Relaxed structures from a DFT study of W at the coincidence interface of Ru(0001) with Si-terminated 3C-SiC(111)

They can include metastable forms and reference structures, such as a clean host or a free molecule. Learned potentials proposed many of the starting structures, and made any amorphous part.

A periodic cell (Ru95W), relaxed in r2SCAN:
96
Lattice="10.8164 0 0 -5.4082 9.3673 0 0 0 12.787" pbc="T T T"
W -0.003 1.561 1.065
Ru 2.718 1.569 1.064
Ru 5.406 1.558 1.064
Ru 8.094 1.569 1.065
Ru -1.369 3.911 1.064
Ru 1.365 3.911 1.064
Ru 4.051 3.9 1.064
Ru 6.761 3.901 1.065
Ru -2.704 6.246 1.064
Ru -0.002 6.241 1.064
Ru 2.699 6.246 1.064
Ru 5.406 6.248 1.064
Ru -4.058 8.569 1.064
Ru -1.356 8.587 1.065
Ru 1.352 8.588 1.064
Ru 4.054 8.568 1.065
Ru 1.359 0.775 3.202
Ru 4.054 0.781 3.199
Ru 6.759 0.78 3.199
Ru 9.453 0.775 3.201
Ru -0.002 3.133 3.201
Ru 2.7 3.121 3.197
Ru 5.406 3.121 3.194
Ru 8.112 3.121 3.197
Ru -1.354 5.463 3.199
Ru 1.349 5.463 3.199
Ru 4.054 5.465 3.194
Ru 6.759 5.465 3.194
Ru -2.707 7.806 3.199
Ru -0.002 7.806 3.195
Ru 2.703 7.807 3.199
Ru 5.406 7.807 3.197
Ru -0.002 1.561 5.321
Ru 2.705 1.566 5.335
Ru 5.406 1.561 5.329
Ru 8.107 1.566 5.335
Ru -1.36 3.902 5.334
Ru 1.356 3.902 5.335
Ru 4.055 3.902 5.325
Ru 6.758 3.903 5.325
Ru -2.707 6.244 5.329
Ru -0.002 6.245 5.328
Ru 2.702 6.244 5.328
Ru 5.406 6.244 5.326
Ru -4.061 8.581 5.335
Ru -1.354 8.586 5.327
Ru 1.349 8.586 5.328
Ru 4.057 8.581 5.335
Ru 1.349 0.781 7.458
Ru 4.057 0.78 7.458
Ru 6.755 0.78 7.458
Ru 9.462 0.781 7.457
Ru -0.002 3.122 7.458
Ru 2.701 3.123 7.458
Ru 5.406 3.123 7.458
Ru 8.111 3.123 7.457
Ru -1.355 5.466 7.458
Ru 1.35 5.467 7.458
Ru 4.054 5.464 7.458
Ru 6.758 5.464 7.457
Ru -2.704 7.804 7.457
Ru -0.002 7.806 7.458
Ru 2.7 7.805 7.458
Ru 5.406 7.806 7.458
Ru -0.002 1.561 9.595
Ru 2.705 1.566 9.58
Ru 5.406 1.561 9.587
Ru 8.107 1.566 9.581
Ru -1.361 3.902 9.581
Ru 1.356 3.902 9.581
Ru 4.055 3.902 9.59
Ru 6.758 3.903 9.59
Ru -2.707 6.244 9.587
Ru -0.002 6.245 9.588
Ru 2.702 6.244 9.588
Ru 5.406 6.244 9.59
Ru -4.062 8.581 9.581
Ru -1.353 8.586 9.588
Ru 1.349 8.586 9.588
Ru 4.057 8.581 9.581
Ru 1.359 0.775 11.713
Ru 4.053 0.781 11.716
Ru 6.759 0.781 11.716
Ru 9.453 0.775 11.713
Ru -0.002 3.133 11.714
Ru 2.701 3.121 11.719
Ru 5.406 3.121 11.721
Ru 8.112 3.121 11.718
Ru -1.354 5.463 11.716
Ru 1.349 5.463 11.716
Ru 4.054 5.465 11.721
Ru 6.759 5.465 11.721
Ru -2.706 7.806 11.716
Ru -0.002 7.806 11.72
Ru 2.703 7.807 11.716
Ru 5.406 7.807 11.718

A periodic cell (Ru96W), relaxed in r2SCAN:
97
Lattice="10.8164 0 0 -5.4082 9.3673 0 0 0 12.787" pbc="T T T"
Ru -0.054 1.777 1.143
Ru 2.678 1.781 1.144
Ru 8.047 1.783 1.116
Ru -1.434 4.142 1.085
Ru 4.036 4.114 1.147
Ru 6.733 4.107 1.143
Ru 1.393 4.155 1.061
Ru 5.376 6.44 1.149
Ru -2.745 6.451 1.138
Ru -0.034 6.466 1.129
Ru 2.675 6.458 1.123
Ru -4.098 8.783 1.144
Ru 1.309 8.791 1.141
Ru 4.023 8.761 1.095
Ru 5.366 1.779 1.155
Ru -1.379 8.799 1.15
Ru 0.039 3.613 3.002
Ru 9.276 0.85 3.13
Ru 1.335 0.974 3.22
Ru -2.717 8.007 3.227
Ru 3.996 0.986 3.28
Ru 6.689 0.984 3.262
Ru 2.659 3.335 3.281
Ru 5.377 3.334 3.286
Ru 8.082 3.328 3.275
Ru -1.405 5.695 3.252
Ru 1.342 5.708 3.263
Ru 4.008 5.667 3.277
Ru 6.73 5.654 3.274
Ru -0.041 8.017 3.276
Ru 2.661 7.992 3.254
Ru 5.341 8.001 3.254
Ru -0.439 2.198 4.703
Ru -4.028 8.622 5.276
Ru 7.983 1.732 5.419
Ru 2.674 1.773 5.386
Ru 5.346 1.76 5.395
Ru 1.323 4.12 5.409
Ru 3.998 4.096 5.409
Ru 6.711 4.108 5.417
Ru -2.725 6.449 5.405
Ru -0.052 6.437 5.416
Ru 2.65 6.442 5.414
Ru 5.363 6.428 5.392
Ru 3.945 8.73 5.387
Ru -1.414 8.784 5.397
Ru 1.32 8.793 5.408
Ru -1.451 4.233 5.482
Ru 0.248 1.047 6.335
Ru 4.097 0.996 7.529
Ru 2.665 3.335 7.534
Ru 5.364 3.318 7.537
Ru 1.31 5.645 7.541
Ru 4.025 5.674 7.531
Ru 6.714 5.688 7.541
Ru -2.727 7.971 7.549
Ru -0.038 8.003 7.537
Ru 5.363 7.989 7.535
Ru 6.686 0.996 7.551
Ru 8.067 3.309 7.551
Ru -0.029 3.36 7.575
Ru -1.387 5.665 7.574
Ru 2.643 7.982 7.559
Ru 9.194 0.919 7.7
Ru 1.698 0.898 7.954
Ru -0.043 1.765 9.691
Ru 5.389 1.771 9.699
Ru 8.046 1.794 9.73
Ru -1.384 4.097 9.67
Ru 1.325 4.106 9.675
Ru 4.032 4.126 9.676
Ru 6.723 4.115 9.669
Ru -2.733 6.439 9.681
Ru 2.672 6.439 9.669
Ru -0.028 6.453 9.663
Ru 5.374 6.458 9.676
Ru -1.375 8.789 9.685
Ru 1.307 8.786 9.676
Ru 4.019 8.759 9.708
Ru 2.786 1.858 9.824
Ru -4.093 8.697 9.767
W 1.321 0.989 11.818
Ru 4.065 0.968 11.832
Ru 6.717 0.983 11.809
Ru 9.409 0.977 11.803
Ru 5.381 3.337 11.808
Ru 8.077 3.341 11.794
Ru -0.033 3.35 11.798
Ru 2.691 3.38 11.821
Ru -1.383 5.678 11.788
Ru 1.319 5.686 11.787
Ru 4.034 5.674 11.802
Ru 6.724 5.672 11.801
Ru -2.706 7.996 11.819
Ru -0.036 8.016 11.803
Ru 2.659 8.006 11.799
Ru 5.356 7.99 11.824

A periodic cell (Ru96), relaxed in r2SCAN:
96
Lattice="10.8164 0 0 -5.4082 9.3673 0 0 0 12.787" pbc="T T T"
Ru -0.01 1.752 1.099
Ru 2.638 1.758 1.121
Ru 8.037 1.789 1.115
Ru -1.439 4.148 1.085
Ru 1.379 4.149 1.054
Ru 4.038 4.123 1.144
Ru 6.727 4.11 1.145
Ru -2.746 6.442 1.13
Ru 5.371 6.435 1.144
Ru -0.036 6.467 1.132
Ru 2.669 6.459 1.131
Ru -4.096 8.832 1.113
Ru -1.386 8.804 1.13
Ru 1.308 8.793 1.145
Ru 4.023 8.773 1.081
Ru 5.371 1.783 1.151
Ru 0.019 3.557 3
Ru 9.306 0.885 3.118
Ru 1.327 0.979 3.212
Ru -1.4 5.69 3.25
Ru -2.725 8.009 3.195
Ru 2.67 8.008 3.249
Ru 5.349 8.004 3.227
Ru 3.99 0.992 3.257
Ru 6.693 0.985 3.261
Ru 2.657 3.327 3.257
Ru 5.371 3.335 3.283
Ru 8.079 3.331 3.269
Ru 1.328 5.69 3.26
Ru 4.005 5.669 3.274
Ru 6.725 5.658 3.269
Ru -0.046 8.018 3.269
Ru -0.415 2.177 4.774
Ru -4.03 8.6 5.252
Ru 7.993 1.736 5.414
Ru 2.674 1.781 5.375
Ru 5.34 1.756 5.389
Ru 1.322 4.115 5.411
Ru 3.991 4.094 5.403
Ru 6.71 4.108 5.412
Ru -2.723 6.447 5.403
Ru -0.055 6.439 5.414
Ru 2.652 6.447 5.41
Ru 5.36 6.429 5.388
Ru 3.955 8.74 5.384
Ru -1.418 8.786 5.392
Ru 1.322 8.796 5.404
Ru -1.443 4.228 5.475
Ru 0.317 0.992 6.375
Ru 4.098 1 7.526
Ru 6.693 0.998 7.548
Ru 2.673 3.334 7.548
Ru 5.361 3.317 7.533
Ru 1.308 5.641 7.541
Ru 4.023 5.672 7.532
Ru 6.713 5.687 7.539
Ru -0.042 8.006 7.536
Ru -0.03 3.337 7.592
Ru 8.071 3.307 7.55
Ru -1.386 5.662 7.57
Ru -2.739 7.968 7.555
Ru 2.648 7.991 7.555
Ru 5.366 7.974 7.551
Ru 9.218 0.931 7.712
Ru 1.716 0.9 8.026
Ru 0.006 1.739 9.738
Ru 5.389 1.777 9.695
Ru 8.04 1.796 9.732
Ru -1.387 4.099 9.674
Ru 1.321 4.103 9.685
Ru 4.037 4.13 9.676
Ru 6.722 4.116 9.662
Ru -2.734 6.431 9.68
Ru 2.668 6.443 9.663
Ru -0.029 6.459 9.656
Ru 5.372 6.455 9.68
Ru -1.384 8.796 9.691
Ru 1.304 8.787 9.667
Ru 4.024 8.763 9.717
Ru -4.108 8.724 9.807
Ru 2.758 1.869 9.891
Ru 4.051 0.978 11.834
Ru 6.713 0.982 11.805
Ru 9.42 0.988 11.803
Ru -0.032 3.329 11.802
Ru 5.382 3.343 11.806
Ru 8.066 3.348 11.792
Ru 2.681 3.374 11.836
Ru -1.381 5.681 11.786
Ru 1.315 5.693 11.787
Ru 4.029 5.682 11.802
Ru 6.721 5.669 11.797
Ru -2.724 8.004 11.815
Ru -0.037 8.018 11.802
Ru 2.649 8.007 11.797
Ru 5.364 8.008 11.833

A periodic cell (C36Ru83Si36W), relaxed in r2SCAN with the first 30 atoms held:
156
Lattice="8.1126 4.6838 0 -8.1126 4.6838 0 0 0 25.0647" pbc="T T T"
Si 0.049 0.054 21.236
Si -2.673 1.611 21.236
Si 2.736 1.611 21.236
Si -5.365 3.158 21.236
Si 0.044 3.159 21.236
Si 5.453 3.158 21.236
Si -2.655 4.737 21.236
Si 2.754 4.737 21.236
Si 0.032 6.295 21.236
C 0.943 1.608 21.711
C -1.761 6.291 21.711
C 3.647 6.291 21.711
C -1.761 3.169 21.886
C 3.648 3.169 21.886
C -4.466 4.73 21.921
C 0.943 4.73 21.921
C 6.351 4.73 21.921
C 0.943 7.853 21.886
Ru -1.768 1.61 23.75
Ru 0.943 1.608 23.803
Ru -5.817 3.943 23.75
Ru -0.408 3.943 23.75
Ru 5 3.943 23.75
Ru -3.108 3.953 23.75
Ru 2.301 3.953 23.75
Ru -4.472 6.295 23.75
Ru -1.761 6.291 23.803
Ru 0.937 6.294 23.75
Ru 3.647 6.291 23.803
Ru -0.404 8.637 23.75
Ru -3.104 2.396 0.767
Ru -0.419 2.392 0.767
Ru 2.304 2.396 0.767
Ru -7.167 4.72 0.768
Ru -4.465 4.732 0.772
Ru -1.759 4.72 0.768
Ru 0.943 4.731 0.772
Ru 3.65 4.72 0.768
Ru 6.352 4.731 0.772
Ru -3.123 7.076 0.768
Ru -0.4 7.08 0.768
Ru 2.285 7.077 0.767
Ru -1.761 1.606 2.893
Ru 0.944 1.608 2.919
Ru 5.001 3.95 2.894
Ru -5.815 3.951 2.894
Ru -3.113 3.953 2.893
Ru -0.407 3.951 2.894
Ru 2.294 3.953 2.893
Ru -4.466 6.29 2.894
Ru -1.761 6.292 2.909
Ru 0.942 6.291 2.894
Ru 3.647 6.292 2.908
Ru -0.41 8.637 2.893
Ru -3.112 2.39 5.032
Ru -0.412 2.392 5.035
Ru 2.298 2.39 5.035
Ru -7.171 4.728 5.035
Ru -1.764 4.729 5.035
Ru 3.646 4.729 5.033
Ru -3.114 7.076 5.035
Ru -0.407 7.073 5.034
Ru 2.293 7.074 5.032
Ru -4.466 4.731 5.054
Ru 0.942 4.731 5.054
Ru 6.351 4.731 5.053
Ru -1.758 1.609 7.176
Ru 0.943 1.61 7.192
Ru -3.111 3.943 7.186
Ru 2.293 3.95 7.176
Ru -5.815 3.956 7.176
Ru -0.409 3.959 7.175
Ru 4.994 3.954 7.186
Ru -4.457 6.293 7.174
Ru -1.76 6.293 7.185
Ru 0.949 6.299 7.186
Ru 3.647 6.294 7.184
Ru -0.413 8.628 7.175
Ru -3.122 2.383 9.294
Ru -0.395 2.389 9.295
Ru 2.287 2.379 9.294
Ru -7.175 4.745 9.295
Ru -4.465 4.738 9.297
Ru -1.766 4.738 9.303
Ru 0.94 4.729 9.297
Ru 3.645 4.743 9.295
Ru 6.358 4.732 9.297
Ru -3.105 7.076 9.303
Ru -0.412 7.067 9.303
Ru 2.306 7.071 9.295
Ru -1.808 1.602 11.351
Ru -5.786 3.916 11.351
Ru -0.379 3.918 11.362
Ru 5.021 3.918 11.356
Ru -3.094 3.987 11.356
Ru 2.312 3.996 11.351
Ru -4.508 6.287 11.362
Ru 0.903 6.293 11.356
Ru -0.395 8.676 11.362
Ru -1.763 6.294 11.49
Ru 3.646 6.293 11.523
W 0.941 1.608 11.588
Si -2.601 1.601 13.666
Si -5.396 3.223 13.665
Si 0 3.246 13.676
Si 5.423 3.22 13.665
Si -2.697 4.679 13.664
Si 2.71 4.676 13.666
Si -5.279 6.285 13.676
Si 0.1 6.284 13.664
Si -0.008 9.338 13.676
C 0.942 1.606 14.167
C -1.762 6.29 14.208
C 3.646 6.29 14.204
C -1.766 3.169 14.372
C 3.65 3.17 14.372
C -4.464 4.725 14.383
C 0.944 4.732 14.384
C 6.346 4.728 14.384
C 0.942 7.846 14.372
Si 0.942 1.606 16.157
Si -1.764 3.169 16.231
Si 3.649 3.168 16.231
Si -4.464 4.728 16.236
Si 0.942 4.731 16.236
Si 6.349 4.728 16.236
Si -1.762 6.29 16.17
Si 3.647 6.29 16.169
Si 0.942 7.848 16.231
C -0.844 1.608 16.823
C -3.571 3.154 16.831
C 1.837 3.152 16.823
C -6.279 4.742 16.823
C -0.869 4.741 16.831
C 4.539 4.742 16.831
C -3.55 6.291 16.831
C 1.859 6.291 16.831
C -0.867 7.838 16.831
Si -0.848 1.608 18.717
Si -3.569 3.158 18.721
Si 1.839 3.157 18.717
Si -6.276 4.74 18.718
Si -0.866 4.738 18.721
Si 4.542 4.739 18.721
Si -3.554 6.291 18.721
Si 1.855 6.291 18.721
Si -0.865 7.843 18.721
C 0.03 0.031 19.335
C -2.643 1.605 19.335
C 2.764 1.605 19.335
C -5.375 3.187 19.335
C 0.034 3.186 19.335
C 5.442 3.186 19.336
C -2.675 4.714 19.336
C 2.733 4.713 19.335
C 0.061 6.289 19.336

A periodic cell (C36Ru83Si36W), relaxed in r2SCAN with the first 30 atoms held:
156
Lattice="8.1126 4.6838 0 -8.1126 4.6838 0 0 0 25.0647" pbc="T T T"
Si 0.049 0.054 21.236
Si -2.673 1.611 21.236
Si 2.736 1.611 21.236
Si -5.365 3.158 21.236
Si 0.044 3.159 21.236
Si 5.453 3.158 21.236
Si -2.655 4.737 21.236
Si 2.754 4.737 21.236
Si 0.032 6.295 21.236
C 0.943 1.608 21.711
C -1.761 6.291 21.711
C 3.647 6.291 21.711
C -1.761 3.169 21.886
C 3.648 3.169 21.886
C -4.466 4.73 21.921
C 0.943 4.73 21.921
C 6.351 4.73 21.921
C 0.943 7.853 21.886
Ru -1.768 1.61 23.75
Ru 0.943 1.608 23.803
Ru -5.817 3.943 23.75
Ru -0.408 3.943 23.75
Ru 5 3.943 23.75
Ru -3.108 3.953 23.75
Ru 2.301 3.953 23.75
Ru -4.472 6.295 23.75
Ru -1.761 6.291 23.803
Ru 0.937 6.294 23.75
Ru 3.647 6.291 23.803
Ru -0.404 8.637 23.75
Ru -3.104 2.395 0.767
Ru -0.419 2.391 0.771
Ru 2.304 2.395 0.767
Ru -7.167 4.718 0.768
Ru -4.464 4.729 0.771
Ru -1.759 4.717 0.768
Ru 0.944 4.729 0.772
Ru 3.65 4.718 0.767
Ru 6.353 4.729 0.772
Ru -3.123 7.075 0.768
Ru -0.399 7.079 0.766
Ru 2.285 7.074 0.767
Ru -1.761 1.604 2.897
Ru 0.944 1.605 2.911
Ru -5.815 3.945 2.892
Ru -3.112 3.948 2.893
Ru -0.407 3.946 2.897
Ru 2.295 3.949 2.894
Ru 5 3.945 2.892
Ru -4.464 6.288 2.891
Ru -1.761 6.289 2.906
Ru 0.943 6.289 2.891
Ru 3.647 6.288 2.907
Ru -0.408 8.634 2.894
Ru -3.115 2.39 5.026
Ru 2.304 2.39 5.027
Ru -7.173 4.714 5.028
Ru -1.77 4.723 5.028
Ru 0.95 4.727 5.043
Ru 3.646 4.722 5.035
Ru 6.354 4.717 5.042
Ru -3.115 7.07 5.035
Ru -0.405 7.068 5.034
Ru 2.293 7.07 5.034
Ru -0.41 2.386 5.05
Ru -4.466 4.725 5.05
Ru -1.761 1.605 7.17
Ru 0.951 1.601 7.174
Ru -5.821 3.949 7.183
Ru -3.111 3.934 7.181
Ru 2.297 3.936 7.183
Ru -0.413 3.956 7.174
Ru 4.994 3.951 7.182
Ru -4.46 6.29 7.182
Ru -1.759 6.286 7.185
Ru 0.951 6.291 7.183
Ru 3.652 6.286 7.188
Ru -0.406 8.621 7.181
Ru -3.114 2.379 9.309
W -0.403 2.392 9.338
Ru 2.299 2.381 9.305
Ru -7.182 4.721 9.305
Ru -4.464 4.725 9.29
Ru -1.78 4.728 9.302
Ru 0.954 4.725 9.293
Ru 3.639 4.732 9.302
Ru 6.358 4.718 9.288
Ru -3.107 7.069 9.298
Ru -0.412 7.056 9.297
Ru 2.306 7.069 9.302
Ru -1.809 1.569 11.385
Ru -5.792 3.917 11.353
Ru -0.387 3.935 11.386
Ru 5.018 3.91 11.353
Ru -3.098 3.975 11.37
Ru 2.304 3.978 11.364
Ru -4.495 6.276 11.359
Ru 0.906 6.288 11.355
Ru -0.397 8.661 11.363
Ru 0.938 1.598 11.506
Ru -1.767 6.288 11.48
Ru 3.64 6.287 11.507
Si -2.612 1.614 13.689
Si -5.392 3.223 13.668
Si 0.016 3.215 13.674
Si 5.424 3.221 13.667
Si -8.106 4.685 13.669
Si -2.694 4.684 13.672
Si 2.709 4.681 13.669
Si -5.308 6.286 13.666
Si 0.098 6.289 13.667
C 0.945 1.605 14.214
C -1.761 6.293 14.213
C 3.642 6.292 14.214
C -1.761 3.173 14.375
C 3.647 3.169 14.364
C -4.465 4.73 14.378
C 0.94 4.731 14.377
C 6.348 4.733 14.375
C 0.942 7.854 14.363
Si 0.943 1.607 16.172
Si -1.762 3.171 16.235
Si 3.646 3.169 16.228
Si -4.466 4.73 16.235
Si 0.941 4.731 16.234
Si 6.35 4.732 16.235
Si -1.762 6.293 16.172
Si 3.644 6.292 16.174
Si 0.942 7.854 16.228
C -0.846 1.609 16.831
C -3.572 3.156 16.831
C 1.838 3.157 16.828
C -6.277 4.742 16.83
C -0.869 4.744 16.832
C 4.539 4.742 16.829
C -3.551 6.293 16.829
C 1.856 6.293 16.829
C -0.867 7.841 16.828
Si -0.85 1.609 18.721
Si -3.57 3.16 18.721
Si 1.839 3.16 18.72
Si -6.274 4.739 18.72
Si -0.866 4.74 18.722
Si 4.542 4.739 18.72
Si -3.554 6.293 18.72
Si 1.854 6.293 18.72
Si -0.865 7.845 18.72
C 0.03 0.032 19.336
C -2.644 1.605 19.336
C 2.764 1.606 19.336
C -5.375 3.187 19.337
C 0.034 3.187 19.336
C 5.442 3.187 19.336
C -2.675 4.715 19.336
C 2.734 4.715 19.336
C 0.06 6.29 19.336

A periodic cell (C36Ru83Si36W), relaxed in r2SCAN with the first 30 atoms held:
156
Lattice="8.1126 4.6838 0 -8.1126 4.6838 0 0 0 25.0647" pbc="T T T"
Si 0.049 0.054 21.236
Si -2.673 1.611 21.236
Si 2.736 1.611 21.236
Si -5.365 3.158 21.236
Si 0.044 3.159 21.236
Si 5.453 3.158 21.236
Si -2.655 4.737 21.236
Si 2.754 4.737 21.236
Si 0.032 6.295 21.236
C 0.943 1.608 21.711
C -1.761 6.291 21.711
C 3.647 6.291 21.711
C -1.761 3.169 21.886
C 3.648 3.169 21.886
C -4.466 4.73 21.921
C 0.943 4.73 21.921
C 6.351 4.73 21.921
C 0.943 7.853 21.886
Ru -1.768 1.61 23.75
Ru 0.943 1.608 23.803
Ru -5.817 3.943 23.75
Ru -0.408 3.943 23.75
Ru 5 3.943 23.75
Ru -3.108 3.953 23.75
Ru 2.301 3.953 23.75
Ru -4.472 6.295 23.75
Ru -1.761 6.291 23.803
Ru 0.937 6.294 23.75
Ru 3.647 6.291 23.803
Ru -0.404 8.637 23.75
Ru -3.104 2.395 0.766
Ru -0.418 2.392 0.768
Ru 2.305 2.394 0.767
Ru -7.165 4.72 0.767
Ru -4.464 4.73 0.778
Ru -1.758 4.72 0.768
Ru 0.945 4.73 0.773
Ru 3.65 4.719 0.768
Ru 6.353 4.731 0.773
Ru -3.122 7.075 0.767
Ru -0.399 7.078 0.767
Ru 2.287 7.076 0.767
Ru -1.759 1.604 2.892
Ru 0.946 1.606 2.913
Ru -5.814 3.948 2.899
Ru -0.404 3.948 2.894
Ru 5.004 3.949 2.893
Ru -3.112 3.95 2.897
Ru 2.296 3.951 2.892
Ru -4.463 6.289 2.898
Ru -1.759 6.29 2.913
Ru 0.944 6.288 2.893
Ru 3.65 6.291 2.913
Ru -0.408 8.635 2.891
Ru -3.109 2.382 5.028
Ru -0.408 2.389 5.036
Ru 2.295 2.389 5.028
Ru -7.173 4.729 5.028
Ru -1.755 4.729 5.029
Ru 3.648 4.725 5.037
Ru -3.108 7.074 5.028
Ru -0.403 7.07 5.036
Ru 2.296 7.066 5.028
Ru -4.462 4.728 5.071
Ru 0.946 4.728 5.055
Ru 6.354 4.728 5.053
Ru -1.749 1.611 7.182
Ru 0.95 1.607 7.188
Ru -3.106 3.939 7.174
Ru 2.302 3.94 7.186
Ru -5.821 3.95 7.174
Ru -0.411 3.951 7.187
Ru 4.998 3.952 7.183
Ru -4.454 6.298 7.173
Ru -1.758 6.287 7.188
Ru 0.954 6.295 7.186
Ru 3.649 6.292 7.188
Ru -0.404 8.623 7.182
Ru -3.115 2.366 9.299
Ru -0.393 2.387 9.3
Ru 2.29 2.375 9.309
Ru -7.179 4.744 9.3
Ru -1.762 4.742 9.31
Ru 0.949 4.729 9.293
Ru 3.644 4.738 9.3
Ru 6.357 4.729 9.29
Ru -3.088 7.075 9.301
Ru -0.41 7.058 9.299
Ru 2.314 7.067 9.31
W -4.46 4.728 9.37
Ru -1.785 1.594 11.355
Ru -5.816 3.918 11.389
Ru -0.373 3.919 11.354
Ru 5.031 3.929 11.354
Ru -3.079 3.958 11.39
Ru 2.31 3.987 11.355
Ru -4.485 6.308 11.39
Ru 0.908 6.277 11.355
Ru -0.401 8.663 11.354
Ru 0.959 1.605 11.515
Ru -1.762 6.279 11.514
Ru 3.646 6.299 11.517
Si -2.605 1.597 13.664
Si -5.368 3.211 13.681
Si 0.018 3.218 13.666
Si 5.429 3.219 13.664
Si -8.106 4.682 13.664
Si -2.701 4.703 13.681
Si 2.712 4.68 13.666
Si -5.326 6.268 13.681
Si 0.1 6.283 13.666
C 0.934 1.604 14.222
C -1.757 6.297 14.222
C 3.653 6.281 14.221
C -1.765 3.172 14.352
C 3.644 3.16 14.352
C -4.465 4.727 14.393
C 0.943 4.727 14.375
C 6.352 4.727 14.376
C 0.951 7.851 14.352
Si 0.939 1.606 16.174
Si -1.763 3.169 16.223
Si 3.647 3.164 16.223
Si -4.465 4.728 16.244
Si 0.943 4.728 16.233
Si 6.352 4.728 16.233
Si -1.759 6.293 16.174
Si 3.649 6.286 16.175
Si 0.946 7.852 16.223
C -0.849 1.609 16.828
C -3.569 3.152 16.831
C 1.839 3.154 16.827
C -6.278 4.74 16.831
C -0.868 4.74 16.827
C 4.54 4.736 16.828
C -3.548 6.292 16.831
C 1.859 6.291 16.827
C -0.862 7.84 16.828
Si -0.851 1.609 18.719
Si -3.568 3.158 18.721
Si 1.84 3.159 18.719
Si -6.275 4.738 18.721
Si -0.866 4.737 18.719
Si 4.543 4.736 18.72
Si -3.553 6.292 18.721
Si 1.854 6.292 18.719
Si -0.862 7.843 18.719
C 0.029 0.032 19.336
C -2.644 1.603 19.336
C 2.765 1.605 19.336
C -5.374 3.185 19.336
C 0.034 3.186 19.335
C 5.444 3.185 19.336
C -2.674 4.714 19.336
C 2.734 4.714 19.335
C 0.061 6.288 19.335

A slab (C36Ru83Si36W, net moment 8.7 μB), relaxed in r2SCAN with the first 30 atoms held:
156
Lattice="8.1126 4.6838 0 -8.1126 4.6838 0 0 0 35.72" pbc="T T F"
Si 0.049 0.054 14.022
Si -2.673 1.611 14.022
Si 2.736 1.611 14.022
Si -5.365 3.158 14.022
Si 0.044 3.159 14.022
Si 5.453 3.158 14.022
Si -2.655 4.737 14.022
Si 2.754 4.737 14.022
Si 0.032 6.295 14.022
C 0.943 1.608 14.496
C -1.761 6.291 14.496
C 3.647 6.291 14.496
C -1.761 3.169 14.671
C 3.648 3.169 14.671
C -4.466 4.73 14.707
C 0.943 4.73 14.707
C 6.351 4.73 14.707
C 0.943 7.853 14.671
Ru -1.768 1.61 16.535
Ru -5.817 3.943 16.535
Ru -0.408 3.943 16.535
Ru 5 3.943 16.535
Ru -3.108 3.953 16.535
Ru 2.301 3.953 16.535
Ru -4.472 6.295 16.535
Ru 0.937 6.294 16.535
Ru -0.404 8.637 16.535
Ru 0.943 1.608 16.589
Ru -1.761 6.291 16.589
Ru 3.647 6.291 16.589
Si 0.041 0.046 6.496
Si -2.661 1.608 6.496
Si 2.747 1.608 6.496
Si -5.367 3.17 6.496
Si 0.041 3.17 6.496
Si 5.45 3.17 6.496
Si -2.663 4.729 6.496
Si 2.745 4.729 6.496
Si 0.043 6.292 6.496
C 0.943 1.608 7.086
C -1.761 3.169 7.092
C 3.647 3.169 7.092
C -4.465 4.73 7.093
C 0.943 4.73 7.093
C 6.351 4.73 7.093
C -1.761 6.292 7.086
C 3.647 6.292 7.086
C 0.943 7.853 7.092
Si 0.943 1.608 8.991
Si -1.761 3.169 8.998
Si 3.647 3.169 8.998
Si -4.465 4.73 8.999
Si 0.943 4.73 8.999
Si 6.351 4.73 8.999
Si -1.761 6.292 8.991
Si 3.647 6.292 8.991
Si 0.943 7.853 8.998
C -0.856 1.608 9.605
C -3.565 3.165 9.605
C 1.843 3.165 9.605
C -6.27 4.734 9.605
C -0.862 4.734 9.605
C 4.546 4.734 9.605
C -3.56 6.292 9.605
C 1.849 6.292 9.605
C -0.861 7.849 9.605
Si -0.856 1.608 11.505
Si -3.565 3.166 11.505
Si 1.843 3.166 11.505
Si -6.27 4.733 11.506
Si -0.862 4.733 11.506
Si 4.547 4.733 11.506
Si -3.56 6.292 11.506
Si 1.848 6.292 11.505
Si -0.861 7.85 11.505
C 0.032 0.034 12.114
C -2.647 1.606 12.114
C 2.762 1.606 12.114
C -5.372 3.184 12.114
C 0.036 3.184 12.114
C 5.444 3.184 12.114
C -2.672 4.718 12.114
C 2.736 4.718 12.114
C 0.057 6.29 12.114
Ru -3.102 2.398 18.618
Ru -0.417 2.394 18.621
Ru 2.307 2.398 18.617
Ru -7.165 4.72 18.618
Ru -4.462 4.732 18.619
Ru -1.757 4.72 18.619
Ru 0.946 4.732 18.62
Ru 3.652 4.72 18.618
Ru 6.355 4.732 18.62
Ru -3.121 7.078 18.619
Ru -0.397 7.082 18.617
Ru 2.287 7.078 18.619
Ru -1.755 1.611 20.749
Ru -5.813 3.951 20.745
Ru -3.108 3.953 20.75
Ru 2.3 3.952 20.75
Ru 5.002 3.952 20.745
Ru -4.458 6.295 20.744
Ru 0.949 6.296 20.744
Ru -0.404 8.637 20.75
Ru 0.947 1.612 20.763
Ru -0.405 3.952 20.75
Ru -1.757 6.296 20.758
Ru 3.65 6.295 20.758
Ru -3.109 2.398 22.884
Ru -0.405 2.394 22.907
Ru 2.309 2.398 22.885
Ru -7.165 4.726 22.885
Ru -4.46 4.735 22.897
Ru -1.76 4.733 22.884
Ru 0.955 4.736 22.89
Ru 3.654 4.732 22.891
Ru 6.359 4.729 22.89
Ru -3.11 7.078 22.892
Ru -0.4 7.077 22.891
Ru 2.299 7.079 22.892
Ru -1.76 1.611 25.02
Ru 0.96 1.61 25.02
Ru -5.809 3.958 25.031
Ru -3.101 3.955 25.028
Ru -0.4 3.965 25.021
Ru 2.305 3.955 25.028
Ru 5.01 3.958 25.031
Ru -4.458 6.299 25.031
Ru -1.751 6.296 25.03
Ru 0.952 6.297 25.03
Ru 3.659 6.298 25.03
Ru -0.398 8.642 25.028
Ru -3.107 2.406 27.173
W -0.396 2.397 27.202
Ru 2.315 2.406 27.173
Ru -7.161 4.728 27.174
Ru -4.451 4.738 27.169
Ru -1.76 4.74 27.174
Ru 0.968 4.74 27.176
Ru 3.659 4.738 27.167
Ru 6.37 4.728 27.176
Ru -3.1 7.081 27.171
Ru -0.396 7.082 27.166
Ru 2.308 7.081 27.171
Ru -1.754 1.613 29.235
Ru 0.963 1.613 29.238
Ru -5.802 3.952 29.212
Ru -3.102 3.96 29.222
Ru -0.396 3.967 29.236
Ru 2.312 3.96 29.221
Ru 5.011 3.951 29.212
Ru -4.442 6.304 29.212
Ru -1.753 6.306 29.214
Ru 0.963 6.308 29.212
Ru 3.653 6.303 29.215
Ru -0.395 8.638 29.221
